Relaxed surfaces of PtCo3Ni4 (P4/mmm)

Miller indices refer to the conventional cell with roughly a = 5.0 Å, c = 3.5 Å. A slab's termination, or an adsorbate's site, needn't be the most stable one. Unless it was free, the lattice is the bulk crystal's, which may come from another functional.

A (201) slab (18 Co, 24 Ni and 6 Pt atoms, net moment 48.5 μB), relaxed in LDA:
48
Lattice="4.9519 0 0 0 8.5772 0 0 0 24.3992" pbc="T T F"
Pt 0 5.709 7.079
Co 2.476 1.408 7.237
Co 0 1.452 7.186
Ni 1.249 3.537 7.215
Ni 3.703 3.537 7.215
Co 2.476 5.693 7.206
Ni 1.281 7.882 7.169
Ni 3.671 7.882 7.169
Co 0 4.295 9.127
Co 2.476 8.576 9.147
Ni 1.284 2.169 9.153
Ni 3.668 2.169 9.153
Co 2.476 4.289 9.151
Ni 1.272 6.402 9.198
Ni 3.68 6.402 9.198
Pt 0 8.576 9.175
Ni 1.282 5.024 11.146
Ni 3.67 5.024 11.146
Ni 1.282 0.687 11.228
Ni 3.67 0.687 11.228
Pt 0 2.87 11.188
Co 2.476 2.856 11.209
Co 0 7.147 11.19
Co 2.476 7.136 11.182
Co 0 1.431 13.209
Co 2.476 1.442 13.217
Pt 0 5.708 13.211
Co 2.476 5.722 13.19
Ni 1.282 7.891 13.171
Ni 3.67 7.891 13.171
Ni 1.282 3.554 13.253
Ni 3.67 3.554 13.253
Pt 0 0.003 15.224
Ni 1.272 2.177 15.201
Ni 3.68 2.177 15.201
Co 2.476 4.289 15.248
Ni 1.284 6.41 15.247
Ni 3.668 6.41 15.247
Co 2.476 0.003 15.252
Co 0 4.283 15.273
Ni 1.281 0.697 17.23
Ni 3.671 0.697 17.23
Co 2.476 2.885 17.193
Ni 1.249 5.041 17.184
Ni 3.703 5.041 17.184
Co 0 7.126 17.213
Co 2.476 7.17 17.162
Pt 0 2.87 17.321

A (101) slab (24 Co, 32 Ni and 8 Pt atoms, net moment 65.3 μB), relaxed in LDA:
64
Lattice="4.9519 0 0 0 12.1298 0 0 0 25.6563" pbc="T T F"
Co 2.476 10.079 7.309
Co 0 10.27 7.265
Ni 1.273 12.099 7.909
Ni 3.678 12.099 7.909
Ni 1.275 6.078 8.016
Ni 3.677 6.078 8.016
Pt 0 8.13 8.331
Pt 0 2.03 8.485
Co 2.476 8.072 8.537
Co 2.476 1.99 8.603
Ni 1.285 4.041 9.209
Ni 3.666 4.041 9.209
Ni 1.276 10.131 9.287
Ni 3.675 10.131 9.287
Co 0 0.03 9.96
Co 2.476 0.015 9.984
Co 2.476 6.01 10.018
Co 0 6.07 9.957
Ni 1.276 1.991 10.714
Ni 3.676 1.991 10.714
Ni 1.265 8.042 10.671
Ni 3.686 8.042 10.671
Co 2.476 4.042 11.375
Pt 0 4.052 11.375
Pt 0 10.107 11.419
Co 2.476 10.095 11.42
Ni 1.283 0.031 12.081
Ni 3.669 0.031 12.081
Ni 1.277 6.106 12.111
Ni 3.675 6.106 12.111
Co 0 2.034 12.83
Co 2.476 2.012 12.846
Co 0 8.075 12.826
Co 2.476 8.097 12.81
Ni 1.277 4.003 13.545
Ni 3.675 4.003 13.545
Ni 1.283 10.078 13.575
Ni 3.669 10.078 13.575
Pt 0 0.002 14.237
Co 2.476 0.014 14.236
Pt 0 6.057 14.281
Co 2.476 6.067 14.281
Ni 1.276 8.118 14.942
Ni 3.676 8.118 14.942
Ni 1.265 2.067 14.985
Ni 3.686 2.067 14.985
Co 2.476 4.099 15.638
Co 0 4.039 15.699
Co 0 10.079 15.696
Co 2.476 10.094 15.672
Ni 1.285 6.068 16.447
Ni 3.666 6.068 16.447
Ni 1.276 12.107 16.369
Ni 3.675 12.107 16.369
Co 2.476 2.037 17.119
Co 2.476 8.119 17.054
Pt 0 8.079 17.171
Pt 0 1.979 17.325
Ni 1.275 4.031 17.64
Ni 3.677 4.031 17.64
Ni 1.273 10.14 17.747
Ni 3.678 10.14 17.747
Co 2.476 0.03 18.347
Co 0 11.969 18.392

A (100) slab (18 Co, 24 Ni and 6 Pt atoms, net moment 48.7 μB), relaxed in LDA:
48
Lattice="4.9519 0 0 0 7.0034 0 0 0 29.0756" pbc="T T F"
Pt 0 0 7.164
Co 2.476 0 7.327
Ni 1.248 1.767 8.432
Ni 3.704 1.767 8.432
Ni 1.248 5.237 8.432
Ni 3.704 5.237 8.432
Co 0 3.502 9.51
Co 0 0 9.572
Co 2.476 0 9.599
Co 2.476 3.502 9.571
Ni 1.284 1.753 10.803
Ni 3.668 1.753 10.803
Ni 1.284 5.25 10.803
Ni 3.668 5.25 10.803
Pt 0 3.502 12.042
Pt 0 0 12.064
Co 2.476 0 12.088
Co 2.476 3.502 12.051
Ni 1.281 1.754 13.343
Ni 3.671 1.754 13.343
Ni 1.281 5.25 13.343
Ni 3.671 5.25 13.343
Co 0 0 14.548
Co 2.476 0 14.537
Co 0 3.502 14.527
Co 2.476 3.502 14.538
Ni 1.281 1.748 15.733
Ni 3.671 1.748 15.733
Ni 1.281 5.256 15.733
Ni 3.671 5.256 15.733
Pt 0 0 17.033
Co 2.476 0 17.024
Pt 0 3.502 17.012
Co 2.476 3.502 16.988
Ni 1.284 1.748 18.273
Ni 3.668 1.748 18.273
Ni 1.284 5.255 18.273
Ni 3.668 5.255 18.273
Co 2.476 0 19.504
Co 0 3.502 19.504
Co 2.476 3.502 19.477
Co 0 0 19.565
Ni 1.248 1.735 20.643
Ni 3.704 1.735 20.643
Ni 1.248 5.268 20.643
Ni 3.704 5.268 20.643
Co 2.476 3.502 21.749
Pt 0 3.502 21.912

A (110) slab (9 Co, 12 Ni and 3 Pt atoms, net moment 24.5 μB), relaxed in LDA with the first 8 atoms held:
24
Lattice="3.5017 0 0 0 7.003 0 0 0 23.0353" pbc="T T F"
Ni 1.751 3.501 10.611
Ni 1.751 0 10.735
Co 0 1.751 10.673
Co 0 5.252 10.673
Co 0 0 12.424
Ni 1.751 1.689 12.424
Pt 0 3.501 12.424
Ni 1.751 5.314 12.424
Ni 1.751 0 7.173
Co 0 1.877 7.23
Co 0 5.126 7.23
Ni 1.751 3.501 7.3
Pt 0 0 8.869
Ni 1.751 1.797 8.922
Co 0 3.501 8.93
Ni 1.751 5.206 8.922
Ni 1.751 0 14.157
Co 0 1.734 14.216
Ni 1.751 3.501 14.207
Co 0 5.269 14.216
Ni 1.751 1.82 15.825
Co 0 3.501 15.783
Ni 1.751 5.183 15.825
Pt 0 0 15.996
